Relaxed crystal structures

Ti4NiAg (P4/mmm), no spin, relaxed in r2SCAN:
{"group": "P4/mmm", "cell": {"a": 2.968, "c": 10.753}, "sites": [["Ti", "2g", 0, 0, 0.3136], ["Ti", "2h", 0.5, 0.5, 0.1428], ["Ni", "1a", 0, 0, 0], ["Ag", "1d", 0.5, 0.5, 0.5]]}

Ti4NiAg (P4/mmm), relaxed in PBEsol:
{"group": "P4/mmm", "cell": {"a": 2.95, "c": 10.613}, "sites": [["Ti", "2g", 0, 0, 0.3143], ["Ti", "2h", 0.5, 0.5, 0.1431], ["Ni", "1a", 0, 0, 0], ["Ag", "1d", 0.5, 0.5, 0.5]]}

Ti6ZnSb (Pm-3), relaxed in r2SCAN:
{"group": "Pm-3", "cell": {"a": 5.142}, "sites": [["Ti", "6f", 0.2434, 0, 0.5], ["Zn", "1a", 0, 0, 0], ["Sb", "1b", 0.5, 0.5, 0.5]]}

Ti6ZnSb (P-6m2), relaxed in r2SCAN:
{"group": "P-6m2", "cell": {"a": 5.765, "c": 4.703}, "sites": [["Ti", "3j", 0.4998, 0.5002, 0], ["Ti", "3k", 0.8349, 0.1651, 0.5], ["Zn", "1a", 0, 0, 0], ["Sb", "1d", "1/3", "2/3", 0.5]]}

Ti6ZnSb (P-6m2), no spin, relaxed in r2SCAN:
{"group": "P-6m2", "cell": {"a": 5.766, "c": 4.701}, "sites": [["Ti", "3j", 0.4999, 0.5001, 0], ["Ti", "3k", 0.8348, 0.1652, 0.5], ["Zn", "1a", 0, 0, 0], ["Sb", "1d", "1/3", "2/3", 0.5]]}

Ti6ZnSb (Pm-3), relaxed in PBEsol:
{"group": "Pm-3", "cell": {"a": 5.079}, "sites": [["Ti", "6f", 0.2431, 0, 0.5], ["Zn", "1a", 0, 0, 0], ["Sb", "1b", 0.5, 0.5, 0.5]]}

Ti6ZnSb (P-6m2), relaxed in PBEsol:
{"group": "P-6m2", "cell": {"a": 5.707, "c": 4.665}, "sites": [["Ti", "3j", 0.5003, 0.4997, 0], ["Ti", "3k", 0.834, 0.166, 0.5], ["Zn", "1a", 0, 0, 0], ["Sb", "1d", "1/3", "2/3", 0.5]]}

Ti2Ga2Al (P4/m), relaxed in r2SCAN:
{"group": "P4/m", "cell": {"a": 6.25, "c": 3.978}, "sites": [["Ti", "4j", 0.1963, 0.3773, 0], ["Ga", "4k", 0.1052, 0.6857, 0.5], ["Al", "1a", 0, 0, 0], ["Al", "1d", 0.5, 0.5, 0.5]]}

Ti2Be2Ga (Cmmm), relaxed in r2SCAN:
{"group": "Cmmm", "cell": {"a": 3.699, "b": 11.835, "c": 2.935}, "sites": [["Ti", "4i", 0, 0.1272, 0], ["Be", "4j", 0, 0.2962, 0.5], ["Ga", "2c", 0.5, 0, 0.5]]}

Ti2Be2Ga (P4/mbm), relaxed in r2SCAN:
{"group": "P4/mbm", "cell": {"a": 5.913, "c": 3.686}, "sites": [["Ti", "4h", 0.1669, 0.6669, 0.5], ["Be", "4g", 0.3745, 0.8745, 0], ["Ga", "2a", 0, 0, 0]]}
